Relaxed point defects in BiIn2Te3 (Immm)

Each is one defect in a periodic cell, named by the atoms that it adds and removes. Nearby atoms may have rearranged, and its site needn't be the most stable one. Unless it was free, the lattice is the bulk crystal's, which may come from another functional.

One interstitial Cl atom (Bi12ClIn24Te36), relaxed in r2SCAN with the lattice free:
73
Lattice="-0.0461 12.7666 0.0206 13.44 19.1004 0.0062 26.8361 57.3276 -13.6471" pbc="T T T"
Bi 26.773 63.689 -13.586
Te 24.784 57.258 -11.675
In 33.531 73.206 -11.475
Te 33.552 76.483 -11.459
In 24.651 54.122 -11.433
In 24.565 60.476 -11.355
In 29.091 60.499 -11.375
Te 24.579 63.724 -11.372
Te 29.08 63.696 -11.397
In 29.07 66.899 -11.371
In 33.606 66.918 -11.365
Te 29.077 70.083 -11.404
Te 33.579 70.103 -11.406
Te 17.916 41.445 -9.079
In 21.423 43.944 -9.089
Te 17.878 47.83 -9.064
Te 22.287 48.166 -9.075
In 26.86 50.953 -9.071
Te 22.356 54.077 -9.076
In 31.2 63.745 -9.084
In 31.305 70.12 -9.096
In 22.359 51.01 -8.993
Te 26.855 54.139 -9.05
In 26.799 57.33 -8.999
Te 26.839 60.526 -9.041
Cl 23.417 57.987 -8.919
Bi 15.659 41.423 -6.864
Te 15.664 31.851 -6.814
Bi 15.703 35.041 -6.842
Te 15.715 38.234 -6.789
Te 20.144 38.259 -6.813
Bi 20.149 47.84 -6.826
Te 24.611 50.992 -6.806
Bi 20.09 41.359 -6.684
Te 20.105 44.627 -6.711
Bi 24.668 47.787 -6.742
Bi 24.683 54.215 -6.698
Te 25.02 44.555 -6.348
Te 13.492 28.636 -4.563
In 13.434 31.832 -4.589
Te 17.947 35.057 -4.572
Te 22.408 47.793 -4.568
Te 8.979 22.307 -4.546
In 9.011 25.496 -4.506
In 17.844 31.854 -4.508
Te 13.492 35.026 -4.511
In 17.908 38.201 -4.544
Te 17.901 41.405 -4.548
In 22.361 50.982 -4.543
In 13.644 38.225 -4.447
In 6.736 15.932 -2.266
Te 6.688 19.126 -2.271
In 11.209 28.659 -2.252
Te 11.175 31.855 -2.288
Te 15.741 31.854 -2.324
In 6.712 22.31 -2.21
In 11.23 22.291 -2.21
Te 6.711 25.505 -2.233
Te 11.236 25.473 -2.199
In 15.698 28.68 -2.208
In 15.666 35.012 -2.221
Te 15.645 38.227 -2.223
Bi 4.375 19.112 -0.06
Bi 9.059 19.096 -0.079
Te 0.047 3.173 -0.004
Te 4.483 9.554 -0.018
Bi 4.473 12.736 -0.017
Te 4.461 15.94 -0.025
Te 8.989 15.915 -0.039
Te 8.941 22.298 0.001
Bi 8.928 25.49 0.011
Te 13.477 28.642 -0.02
Bi 13.447 31.838 -0.019
